Relaxed structures from a DFT study of N on O's site at the threading screw (c-type) dislocation in ZnO (P63mc)

They can include metastable forms and reference structures, such as a clean host or a free molecule. Learned potentials proposed many of the starting structures, and made any amorphous part.

The defect in the dipole's cell (NO335Zn336, charge +2, net moment 1 μB), relaxed in r2SCAN:
672
Lattice="17.7143 -19.567 2.6031 20.9673 19.567 -2.603 0 0 10.4225" pbc="T T T"
O 27.652 12.117 -1.501
O 18.029 12.135 -1.376
O 21.232 12.13 -1.259
O 24.447 12.134 -1.302
O 16.418 14.927 -1.334
O 19.62 14.958 -1.13
O 22.844 14.951 -1.098
Zn 14.751 10.255 -1.049
Zn 16.387 7.492 -0.857
Zn 27.7 10.245 -0.922
Zn 26.062 7.463 -0.782
Zn 17.994 10.254 -0.784
Zn 16.368 13.014 -0.822
O 21.227 17.755 -0.818
Zn 19.598 7.45 -0.672
Zn 21.223 10.247 -0.675
Zn 24.457 10.256 -0.722
Zn 26.095 13.043 -0.713
Zn 17.975 4.66 -0.588
Zn 22.836 7.452 -0.646
Zn 19.61 13.045 -0.626
Zn 22.849 13.045 -0.593
Zn 21.208 4.665 -0.485
Zn 24.45 4.656 -0.537
Zn 17.98 15.813 -0.485
Zn 21.234 15.827 -0.384
Zn 19.596 1.884 -0.243
Zn 22.816 1.884 -0.219
O 5.142 4.657 -0.123
Zn 24.39 -0.901 0.135
Zn 1.908 0.895 0.097
Zn 5.135 0.889 0.085
O 8.313 4.787 0.072
Zn 14.579 -0.889 0.163
Zn 8.327 0.848 0.173
Zn 37.367 0.885 0.161
O 32.495 1.901 0.186
O 9.773 2.139 0.158
O 34.104 4.673 0.226
Zn 27.552 -0.875 0.313
Zn 34.179 0.801 0.342
O 29.04 -2.14 0.355
O 10 7.479 0.412
Zn 16.334 -3.667 0.499
Zn 6.745 3.668 0.486
Zn 26.022 -3.691 0.583
O 11.653 4.664 0.592
O 11.602 10.293 0.576
Zn 11.54 1.546 0.739
O 30.855 4.619 0.727
O 30.962 -4.615 0.766
Zn 13.123 -3.591 0.837
Zn 8.292 6.588 0.846
O 13.218 7.49 0.784
Zn 9.837 3.933 0.913
O 29.255 7.433 0.914
O 14.808 10.307 0.931
Zn 27.592 -6.584 0.969
Zn 32.602 3.762 1.014
O 8.282 -4.621 1.074
Zn 29.119 -3.97 1.075
Zn 30.706 -1.56 1.091
Zn 31.028 1.269 1.134
O 29.24 1.817 1.134
O 13.446 2.005 1.063
O 14.834 4.71 1.128
O 16.423 7.49 1.122
O 27.636 10.234 1.058
Zn 11.566 -6.501 1.226
O 9.96 -1.718 1.188
O 27.616 4.642 1.2
Zn 11.544 6.538 1.211
O 26.018 7.445 1.195
O 18.014 10.3 1.194
O 16.396 13.139 1.154
O 19.607 7.45 1.306
O 22.821 7.443 1.334
O 21.216 10.272 1.303
O 24.423 10.273 1.257
O 26.039 13.086 1.27
Zn 9.954 -9.323 1.372
Zn 30.858 -6.515 1.373
O 5.104 -4.619 1.395
O 32.599 -1.899 1.376
O 17.987 4.621 1.392
O 24.432 4.613 1.446
Zn 30.929 6.513 1.353
Zn 13.138 9.354 1.393
O 19.613 13.105 1.351
O 22.822 13.089 1.385
Zn 9.975 -3.692 1.491
O 21.206 4.623 1.496
Zn 29.308 9.318 1.532
O 17.992 15.921 1.49
Zn 8.353 -6.512 1.601
O 6.718 -1.815 1.566
Zn 13.147 3.834 1.643
Zn 29.298 3.761 1.585
Zn 14.731 12.159 1.579
O 21.213 15.896 1.593
O 3.504 -1.814 1.737
O 16.346 1.774 1.65
O 19.582 1.811 1.738
O 26.086 1.801 1.672
Zn 14.752 6.597 1.65
Zn 27.681 6.557 1.71
Zn 16.36 9.362 1.712
Zn 27.668 12.081 1.739
Zn 32.457 -3.826 1.842
O 35.689 -1.797 1.76
O 22.828 1.812 1.762
Zn 26.055 9.325 1.797
Zn 17.963 6.527 1.898
Zn 19.586 9.331 1.893
Zn 22.827 9.326 1.925
Zn 24.451 12.128 1.931
Zn 17.965 12.151 1.856
Zn 16.311 14.967 1.885
Zn 6.766 -3.743 1.992
Zn 16.326 3.726 1.984
Zn 21.2 6.531 2.005
Zn 24.441 6.525 1.951
Zn 21.21 12.124 1.972
O 17.914 -0.994 2.067
O 21.188 -0.979 2.069
O 24.451 -0.984 2.121
O 1.898 0.973 2.079
O 5.152 0.981 2.073
O 37.333 0.971 2.141
Zn 26.064 3.738 2.063
Zn 19.585 14.92 2.106
Zn 22.836 14.911 2.134
Zn 3.516 -3.738 2.17
O 14.552 -1.051 2.196
Zn 11.063 -0.639 2.242
O 8.371 1.012 2.175
Zn 19.568 3.737 2.171
Zn 22.812 3.738 2.193
O 27.674 -0.97 2.301
Zn 8.27 -0.924 2.26
O 34.096 0.948 2.315
Zn 14.622 0.958 2.269
Zn 27.72 0.963 2.312
O 19.607 -14.914 2.431
O 19.571 -3.756 2.351
O 22.83 -3.751 2.388
Zn 5.137 -0.959 2.432
Zn 17.947 0.945 2.441
Zn 21.209 17.692 2.404
O 16.352 -14.917 2.539
O 21.206 -6.529 2.544
O 16.316 -3.76 2.477
Zn 1.901 -0.957 2.494
Zn 34.027 -1.039 2.498
Zn 37.329 -0.97 2.522
Zn 21.189 0.949 2.481
Zn 24.444 0.952 2.466
O 6.766 3.759 2.477
O 17.978 -12.133 2.62
O 21.223 -12.118 2.588
O 19.593 -9.328 2.623
O 17.964 -6.535 2.59
O 26.093 -3.733 2.572
O 24.437 -12.066 2.71
O 16.358 -9.345 2.738
O 22.828 -9.302 2.662
O 24.462 -6.524 2.658
O 11.552 1.12 2.68
O 14.741 -12.116 2.81
O 14.724 -6.584 2.794
O 13.075 -3.806 2.824
Zn 16.279 -1.812 2.829
Zn 19.547 -1.834 2.784
Zn 22.796 -1.83 2.82
Zn 3.53 1.827 2.8
O 8.358 6.579 2.822
O 26.084 -9.307 2.862
O 27.694 -6.505 2.946
Zn 6.739 1.829 2.899
O 9.96 3.857 2.864
Zn 18.011 -15.884 3.017
Zn 21.233 -15.887 2.984
O 13.107 -9.334 3.006
O 29.314 -3.735 3.012
Zn 26.017 -1.809 2.98
O 31.102 0.568 2.989
Zn 35.77 1.791 2.974
O 32.447 3.644 2.988
O 11.491 -12.137 3.135
Zn 17.965 -4.627 3.101
Zn 21.188 -4.628 3.053
Zn 5.12 4.637 3.098
Zn 14.803 -15.903 3.205
Zn 19.617 -13.082 3.173
Zn 22.828 -13.079 3.217
Zn 19.595 -7.446 3.212
Zn 22.808 -7.426 3.249
O 11.492 -6.52 3.207
Zn 24.421 -4.623 3.155
N 31.002 -0.801 3.176
Zn 9.83 1.927 3.202
O 11.607 6.51 3.193
Zn 16.397 -13.08 3.284
Zn 18.004 -10.274 3.288
Zn 21.213 -10.26 3.251
Zn 16.394 -7.463 3.332
Zn 14.771 -4.68 3.295
Zn 29.149 -1.805 3.328
O 30.858 6.447 3.336
Zn 24.412 -10.221 3.378
O 9.89 -9.327 3.351
O 30.925 -6.436 3.355
Zn 13.189 -1.942 3.387
Zn 32.718 1.767 3.429
Zn 34.163 4.616 3.436
Zn 8.266 4.691 3.378
O 13.207 9.315 3.372
Zn 14.785 -10.252 3.478
Zn 26.021 -7.436 3.452
Zn 27.603 -4.625 3.5
O 9.766 -3.845 3.461
O 29.255 9.287 3.513
Zn 13.191 -13.039 3.552
Zn 27.649 -10.225 3.644
Zn 13.169 -7.456 3.629
O 8.253 -6.557 3.581
O 13.144 3.591 3.612
O 29.199 3.725 3.59
O 14.789 6.472 3.624
Zn 9.931 7.461 3.63
O 14.808 12.143 3.556
O 27.628 6.537 3.691
O 16.405 9.307 3.688
O 27.635 12.095 3.718
Zn 11.563 -10.262 3.787
Zn 29.248 -7.41 3.78
Zn 11.544 -4.628 3.797
O 32.481 -3.543 3.807
Zn 11.482 4.652 3.845
O 26.027 9.315 3.775
Zn 11.54 10.275 3.811
O 18.01 12.139 3.833
Zn 30.954 4.593 3.936
O 17.998 6.475 3.877
O 24.431 6.472 3.931
O 19.613 9.304 3.871
O 22.829 9.303 3.904
O 24.441 12.14 3.909
O 16.405 14.986 3.861
Zn 9.954 -7.459 3.997
Zn 30.803 -4.596 4.025
O 6.681 -3.651 3.982
O 11.345 -1.381 3.951
O 16.37 3.65 3.962
O 21.214 6.486 3.982
Zn 13.124 7.455 4.032
O 21.226 12.129 3.952
O 3.465 -3.675 4.149
O 26.046 3.64 4.055
O 19.588 3.68 4.148
Zn 29.328 7.439 4.138
O 19.615 14.955 4.087
O 22.845 14.954 4.114
O 8.182 -0.791 4.24
O 22.813 3.676 4.172
Zn 14.746 10.262 4.161
Zn 9.557 -2.146 4.328
O 14.61 0.837 4.268
O 27.546 0.785 4.334
Zn 12.773 1.732 4.331
Zn 14.687 4.619 4.319
Zn 16.346 7.446 4.349
Zn 27.694 10.224 4.298
Zn 8.276 -4.766 4.358
O 5.062 -0.877 4.411
O 17.927 0.888 4.417
O 24.374 0.862 4.449
Zn 27.617 4.763 4.42
Zn 26.042 7.479 4.434
Zn 17.973 10.252 4.418
Zn 16.355 13.065 4.36
O 21.236 17.757 4.386
O 1.85 -0.889 4.472
O 37.284 -0.884 4.5
O 33.999 -0.845 4.486
O 21.171 0.891 4.459
Zn 28.762 2.183 4.523
Zn 19.578 7.447 4.534
Zn 21.211 10.245 4.535
Zn 24.446 10.264 4.49
Zn 26.09 13.051 4.5
Zn 5.108 -4.654 4.622
Zn 32.178 -1.709 4.621
Zn 17.93 4.646 4.624
Zn 22.824 7.45 4.564
Zn 19.599 13.039 4.581
Zn 22.841 13.047 4.618
Zn 21.186 4.662 4.724
Zn 24.433 4.653 4.675
Zn 17.977 15.817 4.726
O 16.342 -1.883 4.818
O 19.583 -1.881 4.766
O 22.838 -1.883 4.802
O 3.526 1.874 4.782
Zn 16.232 1.858 4.779
Zn 21.233 15.829 4.82
Zn 6.684 -1.871 4.891
Zn 35.642 -1.874 4.941
Zn 25.961 1.849 4.918
O 6.828 1.866 4.884
O 17.978 -15.821 4.997
O 21.231 -15.818 4.965
O 21.213 -4.654 5.033
Zn 3.479 -1.88 4.975
O 26.122 -1.863 4.969
Zn 19.533 1.879 4.957
Zn 22.77 1.879 4.988
O 35.635 1.866 4.961
O 17.957 -4.659 5.081
O 24.485 -4.645 5.138
O 10.158 1.888 5.133
O 5.164 4.646 5.081
O 14.725 -15.846 5.184
O 19.604 -13.039 5.152
O 22.846 -13.024 5.198
O 21.221 -10.236 5.231
O 19.593 -7.449 5.191
O 22.845 -7.428 5.229
O 16.349 -13.049 5.263
O 17.983 -10.266 5.266
O 16.374 -7.502 5.31
O 14.784 -4.785 5.274
O 29.45 -1.843 5.253
Zn 17.964 -0.891 5.289
Zn 21.196 -0.903 5.297
Zn 1.904 0.902 5.309
Zn 5.166 0.894 5.301
O 8.419 4.66 5.347
Zn 18.015 -17.741 5.438
O 24.462 -10.211 5.355
O 26.1 -7.429 5.428
O 13.323 -2.134 5.361
Zn 24.436 -0.905 5.362
Zn 14.773 -0.847 5.38
Zn 8.507 0.888 5.38
Zn 37.332 0.889 5.374
O 32.39 1.929 5.373
O 34.086 4.678 5.413
O 13.107 -13.069 5.529
O 14.725 -10.264 5.458
O 27.759 -4.62 5.468
Zn 27.767 -0.94 5.503
O 27.712 -10.23 5.622
O 13.096 -7.477 5.612
Zn 19.586 -3.684 5.584
Zn 22.82 -3.693 5.614
Zn 34.094 0.829 5.565
O 10.012 7.462 5.61
Zn 19.62 -14.938 5.663
Zn 16.356 -3.668 5.689
Zn 6.759 3.666 5.717
Zn 16.398 -14.946 5.77
Zn 21.217 -12.116 5.82
O 11.494 -10.289 5.769
O 29.342 -7.428 5.758
Zn 17.987 -6.489 5.817
Zn 21.204 -6.485 5.778
O 11.443 -4.657 5.794
Zn 26.053 -3.68 5.804
O 11.64 4.656 5.817
O 11.602 10.271 5.79
Zn 18.005 -12.139 5.855
Zn 19.602 -9.304 5.856
Zn 22.813 -9.285 5.899
Zn 24.434 -6.481 5.893
Zn 11.553 -1.54 5.941
O 30.803 4.595 5.931
Zn 14.787 -12.135 6.039
Zn 24.409 -12.086 5.957
Zn 16.399 -9.345 5.976
O 9.879 -7.478 5.98
Zn 14.808 -6.584 6.048
O 30.959 -4.598 5.998
Zn 8.343 6.501 6.04
O 13.205 7.461 6.008
Zn 26.042 -9.293 6.092
Zn 13.261 -3.926 6.114
Zn 9.969 3.592 6.054
O 29.244 7.443 6.12
O 14.807 10.276 6.139
Zn 13.165 -9.336 6.236
Zn 27.662 -6.476 6.16
Zn 29.279 -3.549 6.208
Zn 32.593 3.802 6.234
O 8.26 -4.702 6.333
O 9.646 -2 6.271
Zn 30.821 1.615 6.312
O 14.81 4.625 6.292
O 16.406 7.455 6.326
O 27.652 10.272 6.277
O 16.432 13.055 6.34
Zn 11.569 -12.147 6.369
Zn 11.555 -6.529 6.41
O 13.134 1.721 6.4
O 28.98 1.968 6.416
O 27.574 4.695 6.396
Zn 11.528 6.505 6.447
O 26.012 7.474 6.411
O 18.02 10.26 6.396
O 19.609 7.441 6.514
O 22.823 7.444 6.543
O 21.224 10.266 6.513
O 24.429 10.284 6.468
O 26.06 13.1 6.479
Zn 9.961 -9.338 6.582
Zn 30.848 -6.475 6.6
O 5.102 -4.611 6.602
O 17.984 4.625 6.607
Zn 30.918 6.512 6.551
Zn 13.139 9.327 6.601
O 19.628 13.084 6.56
O 22.837 13.089 6.596
O 32.444 -1.657 6.668
Zn 13.117 3.697 6.707
O 21.207 4.624 6.704
O 24.427 4.615 6.653
Zn 29.314 9.329 6.744
O 18.028 15.9 6.71
Zn 8.342 -6.587 6.85
Zn 9.948 -3.827 6.849
O 16.372 1.817 6.776
Zn 14.738 6.518 6.823
Zn 14.745 12.127 6.776
O 21.243 15.89 6.799
Zn 32.437 -3.679 6.918
O 6.746 -1.77 6.863
O 35.724 -1.8 6.931
O 19.581 1.816 6.94
O 26.03 1.778 6.899
Zn 29.241 3.898 6.945
Zn 16.358 9.328 6.912
O 3.51 -1.807 6.956
O 22.814 1.811 6.97
Zn 27.667 6.598 6.95
Zn 26.069 9.357 7.013
Zn 17.962 6.53 7.107
Zn 19.599 9.317 7.103
Zn 22.838 9.327 7.134
Zn 17.998 12.098 7.066
Zn 24.474 12.139 7.141
Zn 16.412 14.836 7.107
Zn 6.765 -3.721 7.192
Zn 16.325 3.746 7.206
Zn 21.205 6.529 7.214
Zn 24.444 6.528 7.162
Zn 21.231 12.116 7.183
O 17.949 -0.983 7.277
O 21.211 -0.979 7.28
O 24.485 -0.991 7.346
O 1.901 0.978 7.291
O 5.176 0.994 7.285
Zn 26.056 3.729 7.269
Zn 19.629 14.896 7.313
Zn 22.869 14.911 7.344
O 17.961 -17.693 7.42
Zn 3.518 -3.734 7.386
O 14.73 -1.013 7.38
O 37.313 0.98 7.355
O 8.539 1.05 7.414
Zn 19.57 3.74 7.375
Zn 22.812 3.738 7.404
O 27.848 -1.087 7.54
Zn 8.472 -0.957 7.483
Zn 12.026 0.645 7.45
Zn 14.821 0.925 7.469
O 34.039 1.026 7.538
O 19.609 -14.92 7.643
O 19.587 -3.755 7.564
O 22.842 -3.761 7.594
Zn 27.608 0.861 7.553
Zn 17.951 0.957 7.638
Zn 21.28 17.678 7.625
O 16.335 -3.761 7.68
Zn 1.905 -0.952 7.706
Zn 37.354 -0.961 7.73
Zn 5.146 -0.945 7.657
Zn 34.179 -0.946 7.661
Zn 21.178 0.949 7.692
Zn 24.4 0.943 7.712
O 6.778 3.757 7.696
O 16.344 -14.921 7.75
O 17.979 -12.139 7.833
O 21.232 -12.129 7.799
O 19.598 -9.336 7.835
O 17.97 -6.544 7.798
O 21.213 -6.538 7.756
O 26.093 -3.766 7.782
Zn 31.366 -0.609 7.766
O 24.474 -12.117 7.932
O 22.84 -9.325 7.876
O 24.462 -6.535 7.871
O 11.546 -1.12 7.882
O 14.737 -12.118 8.016
O 16.36 -9.349 7.952
O 14.742 -6.578 8.024
Zn 19.574 -1.832 8
Zn 22.817 -1.842 8.026
Zn 3.544 1.833 8.003
Zn 6.813 1.811 8.047
O 10.019 3.804 8.043
O 8.37 6.58 8.015
O 26.086 -9.328 8.068
O 27.704 -6.545 8.135
O 13.138 -3.857 8.066
Zn 16.362 -1.83 8.104
Zn 26.077 -1.839 8.143
Zn 18.007 -15.883 8.227
Zn 21.243 -15.886 8.193
O 13.105 -9.334 8.215
O 29.351 -3.732 8.206
O 30.855 1.187 8.197
Zn 35.759 1.83 8.185
O 32.497 3.793 8.203
O 11.484 -12.137 8.349
Zn 17.984 -4.637 8.302
Zn 21.201 -4.636 8.264
Zn 5.131 4.625 8.32
Zn 14.787 -15.897 8.405
Zn 19.62 -13.086 8.386
Zn 22.838 -13.09 8.432
Zn 19.601 -7.453 8.423
O 11.492 -6.507 8.393
Zn 24.423 -4.636 8.38
Zn 13.269 -1.924 8.403
O 11.603 6.52 8.428
Zn 16.394 -13.082 8.495
Zn 18.007 -10.279 8.502
Zn 21.217 -10.27 8.463
Zn 22.814 -7.445 8.46
Zn 8.325 4.68 8.514
O 30.853 6.479 8.531
Zn 24.428 -10.259 8.582
O 9.892 -9.308 8.563
Zn 16.409 -7.473 8.557
Zn 26.028 -7.452 8.646
O 30.923 -6.474 8.583
Zn 14.834 -4.688 8.581
Zn 27.643 -4.656 8.628
Zn 9.904 1.943 8.605
Zn 32.648 1.907 8.633
O 13.208 9.326 8.581
Zn 14.783 -10.253 8.69
O 13.323 3.842 8.677
Zn 34.212 4.676 8.672
O 29.253 9.291 8.722
Zn 13.189 -13.037 8.763
Zn 13.168 -7.453 8.83
O 8.307 -6.466 8.825
O 9.953 -3.587 8.817
Zn 29.216 -1.905 8.816
O 14.839 6.557 8.804
O 14.82 12.132 8.759
Zn 27.647 -10.249 8.851
O 32.611 -3.743 8.892
O 29.239 3.685 8.893
O 27.643 6.491 8.924
Zn 9.926 7.455 8.852
O 16.424 9.337 8.892
Zn 11.56 -10.259 9.003
Zn 29.244 -7.433 8.998
Zn 11.616 -4.645 9.048
Zn 11.547 4.632 9.017
O 26.041 9.309 8.989
Zn 11.534 10.257 9.019
O 18.015 6.486 9.089
O 24.437 6.475 9.14
O 19.626 9.304 9.083
O 22.836 9.304 9.114
Zn 9.973 -7.443 9.23
Zn 30.857 -4.616 9.191
O 6.723 -3.647 9.171
O 11.744 1.369 9.168
O 16.406 3.652 9.196
O 26.045 3.652 9.249
Zn 30.964 4.639 9.165
O 21.226 6.487 9.193
Zn 13.139 7.462 9.224
O 3.502 -3.677 9.364
O 19.616 3.679 9.354
O 22.828 3.678 9.383
Zn 29.32 7.443 9.356
Zn 6.746 -7.43 9.548
Zn 8.409 -4.61 9.524
Zn 10.333 -1.726 9.541
O 31.015 -1.186 9.519
O 8.488 -0.838 9.482
O 14.903 0.789 9.451
Zn 29.313 1.819 9.47
Zn 13.529 2.144 9.541
O 5.162 -0.889 9.634
O 34.221 -0.84 9.638
O 27.655 0.797 9.553
O 18.018 0.877 9.617
Zn 27.668 4.677 9.644
Zn 14.811 4.768 9.576
O 1.91 -0.896 9.685
O 37.37 -0.887 9.707
O 21.218 0.889 9.671
O 24.442 0.885 9.688
Zn 5.162 -4.638 9.834
Zn 32.762 -2.092 9.846
Zn 6.863 -1.854 9.991
O 19.547 -1.879 9.981
O 22.801 -1.886 10.006
O 3.515 1.878 9.984
O 6.755 1.882 10.036
O 16.256 -1.869 10.088
O 26.031 -1.899 10.125
Zn 16.399 1.873 10.1
Zn 26.078 1.876 10.105
O 17.982 -15.816 10.206
O 21.236 -15.813 10.172
O 21.189 -4.654 10.244
Zn 3.556 -1.878 10.177
Zn 35.791 -1.916 10.209
O 35.691 1.875 10.163
O 17.925 -4.651 10.284
O 12.927 -1.891 10.334
O 14.736 -15.814 10.384
O 19.599 -13.035 10.363
O 22.841 -13.037 10.41
O 21.209 -10.239 10.441
O 19.573 -7.444 10.402
O 22.821 -7.439 10.438
O 24.443 -4.659 10.359
O 16.353 -13.035 10.474
O 17.968 -10.246 10.479
O 16.333 -7.451 10.532
Zn 17.917 -0.895 10.506
Zn 21.166 -0.904 10.509
Zn 18.012 -17.736 10.641
O 24.441 -10.235 10.558
O 26.046 -7.485 10.625
O 27.622 -4.773 10.607
O 14.672 -4.661 10.55
O 13.124 -13.022 10.739
O 14.725 -10.238 10.667
O 27.702 -10.238 10.834
O 13.081 -7.461 10.809
Zn 19.563 -3.684 10.793
Zn 22.794 -3.69 10.83
Zn 19.626 -14.936 10.874
Zn 16.412 -14.932 10.982
Zn 21.217 -12.12 11.031
O 11.493 -10.269 10.981
O 29.321 -7.438 10.983
Zn 17.973 -6.478 11.035
Zn 21.189 -6.485 10.988
O 11.45 -4.655 11.02
Zn 18.006 -12.123 11.065
Zn 19.596 -9.299 11.068
Zn 22.804 -9.294 11.107
Zn 24.411 -6.495 11.099
Zn 24.413 -12.111 11.155
Zn 16.388 -9.304 11.185
O 9.887 -7.459 11.206
Zn 14.752 -6.499 11.243
Zn 14.803 -12.104 11.254
Zn 26.016 -9.336 11.305
Zn 13.164 -9.313 11.448
Zn 11.568 -12.128 11.575
O 17.982 -17.687 12.621
